Relaxed point defects in In5Ga3O12 (P63/mmc)

Each is one defect in a periodic cell, named by the atoms that it adds and removes. Nearby atoms may have rearranged, and its site needn't be the most stable one. Unless it was free, the lattice is the bulk crystal's, which may come from another functional.

In in place of one O atom (Ga18In31O71, charge +4, atomic moments summing to 0.7 μB), loosely relaxed in r2SCAN:
120
Lattice="10.0938 5.8276 0 0 11.6553 0 0 0 12.1963" pbc="T T T"
In 0.01 5.938 0.22
O 6.733 7.699 0.912
O 3.369 13.508 0.922
O 10.079 13.777 0.891
O 5.049 4.845 1.013
O 10.069 7.651 0.998
O 3.369 7.755 1.003
O 1.662 10.653 1.046
O 5.019 10.681 1.009
O 6.736 13.578 1.009
O 8.438 16.457 1.042
O 1.268 5.862 2.118
O 8.908 11.638 2.238
O 1.693 3.231 2.554
O 8.389 9.038 2.624
In 0.006 7.568 2.947
Ga 10.056 7.65 2.851
O 5.149 2.989 2.994
Ga 5.315 4.824 3.037
O 6.899 5.714 3.05
O 3.881 6.004 3.026
Ga 3.353 7.829 2.992
In 6.708 7.751 3.003
O 4.938 8.824 2.993
Ga 1.593 10.619 3.034
Ga 4.78 10.658 3.018
O 6.235 11.814 3.012
In 3.362 13.588 3.005
Ga 6.736 13.65 2.994
Ga 8.497 16.438 3.033
Ga 2.478 4.902 3.069
O 1.737 8.766 3.108
Ga 7.625 10.713 3.145
O 3.196 11.546 3.109
O 8.355 14.585 3.146
O 10.089 17.47 3.071
In 0.014 4.46 3.643
O 0.014 2.467 4.643
O 1.764 4.858 4.862
O 8.357 10.687 4.921
O 5.092 4.833 5.04
O 3.376 7.716 4.991
O 5.023 10.659 5.04
O 6.701 13.529 4.995
O 3.313 1.984 5.086
O 0.002 7.495 5.082
O 6.777 7.803 5.089
O 1.581 10.666 5.063
O 8.493 16.516 5.064
In 8.392 14.505 5.935
In 1.691 8.672 5.966
In 5.046 2.915 6.076
In 6.779 5.819 6.09
In 3.459 5.855 6.115
In 5.044 8.745 6.074
In 8.39 8.761 6.142
In 3.309 11.641 6.051
In 1.708 2.932 6.156
In 6.628 11.684 6.153
In 10.092 17.293 6.299
In 10.079 11.786 6.577
O 3.328 9.682 7.011
O 6.765 15.5 7.015
O 1.602 1.011 7.091
O 0.001 3.9 7.062
O 5.087 6.828 7.143
O 8.502 6.856 7.098
O 4.984 12.651 7.148
O 10.078 15.31 7.148
O 3.331 3.947 7.151
O 1.821 6.778 7.195
O 6.772 9.764 7.166
O 8.262 12.631 7.209
O 6.785 5.935 9.026
O 0.001 11.559 8.953
O 10.089 11.787 8.999
Ga 5.125 6.824 9.109
Ga 8.456 6.761 9.103
Ga -0.001 9.59 9.121
In 3.37 9.69 9.086
O 3.303 11.761 9.073
Ga 1.636 12.594 9.106
Ga 4.959 12.655 9.109
In 6.721 15.518 9.09
O 1.756 2.852 9.205
O 4.882 2.891 9.164
Ga 3.335 3.912 9.152
O 3.429 5.827 9.226
Ga 1.745 6.764 9.198
O 1.607 8.609 9.238
O 5.207 8.714 9.163
Ga 6.755 9.739 9.155
O 6.658 11.658 9.222
Ga 8.344 12.59 9.214
In 0.006 3.91 9.285
O 8.343 8.678 9.264
O 8.484 14.436 9.292
O 8.476 6.68 11.064
O 5.146 6.817 11.073
O 0.015 9.71 11.053
O 1.597 12.549 11.072
O 4.952 12.656 11.074
O 3.229 3.941 11.24
O 6.689 3.861 11.183
O 1.675 6.649 11.194
O 3.391 9.683 11.179
O 6.836 9.776 11.233
O 8.415 12.451 11.212
O 0 3.993 11.514
In 1.686 2.752 12.138
In 3.506 5.911 12.053
In 8.394 8.566 12.061
In 1.699 8.734 12.119
In 3.316 11.597 12.133
In 6.573 11.737 12.063
In 8.393 14.559 12.085
In 10.092 17.351 12.15
In 5.016 2.92 12.184
In 6.766 5.762 12.17
In 5.069 8.748 12.179
